Relaxed crystal structures

Cs2YInCl6 (Fm-3m), relaxed in r2SCAN+rVV10:
{"group": "Fm-3m", "cell": {"a": 11.193}, "sites": [["Cs", "8c", 0.25, 0.25, 0.25], ["Y", "4a", 0, 0, 0], ["In", "4b", 0.5, 0.5, 0.5], ["Cl", "24e", 0.2337, 0, 0]]}

Cs2NaInF6 (Fm-3m), relaxed in r2SCAN+rVV10:
{"group": "Fm-3m", "cell": {"a": 8.812}, "sites": [["Cs", "8c", 0.25, 0.25, 0.25], ["In", "4a", 0, 0, 0], ["Na", "4b", 0.5, 0.5, 0.5], ["F", "24e", 0.2369, 0, 0]]}

NaTl2InF6 (Fm-3m), relaxed in r2SCAN+rVV10:
{"group": "Fm-3m", "cell": {"a": 8.582}, "sites": [["Tl", "8c", 0.25, 0.25, 0.25], ["In", "4a", 0, 0, 0], ["Na", "4b", 0.5, 0.5, 0.5], ["F", "24e", 0.2415, 0, 0]]}

LiTl2InF6 (Fm-3m), relaxed in r2SCAN+rVV10:
{"group": "Fm-3m", "cell": {"a": 8.323}, "sites": [["Tl", "8c", 0.25, 0.25, 0.25], ["In", "4a", 0, 0, 0], ["Li", "4b", 0.5, 0.5, 0.5], ["F", "24e", 0.2505, 0, 0]]}

Tl2InReO6 (Fm-3m), relaxed in r2SCAN+rVV10:
{"group": "Fm-3m", "cell": {"a": 8.126}, "sites": [["Tl", "8c", 0.25, 0.25, 0.25], ["In", "4a", 0, 0, 0], ["Re", "4b", 0.5, 0.5, 0.5], ["O", "24e", 0.2684, 0, 0]]}

Ba2InTaO6 (P4/mmm), relaxed in r2SCAN+rVV10:
{"group": "P4/mmm", "cell": {"a": 4.117, "c": 8.422}, "sites": [["Ba", "2h", 0.5, 0.5, 0.2309], ["In", "1a", 0, 0, 0], ["Ta", "1b", 0, 0, 0.5], ["O", "2f", 0, 0.5, 0], ["O", "2e", 0, 0.5, 0.5], ["O", "2g", 0, 0, 0.2705]]}

Pb2InTaO6 (Fm-3m), relaxed in r2SCAN+rVV10:
{"group": "Fm-3m", "cell": {"a": 8.179}, "sites": [["Pb", "8c", 0.25, 0.25, 0.25], ["In", "4a", 0, 0, 0], ["Ta", "4b", 0.5, 0.5, 0.5], ["O", "24e", 0.2589, 0, 0]]}

Ba2AuInO6 (Fm-3m), relaxed in r2SCAN+rVV10:
{"group": "Fm-3m", "cell": {"a": 8.239}, "sites": [["Ba", "8c", 0.25, 0.25, 0.25], ["In", "4a", 0, 0, 0], ["Au", "4b", 0.5, 0.5, 0.5], ["O", "24e", 0.257, 0, 0]]}
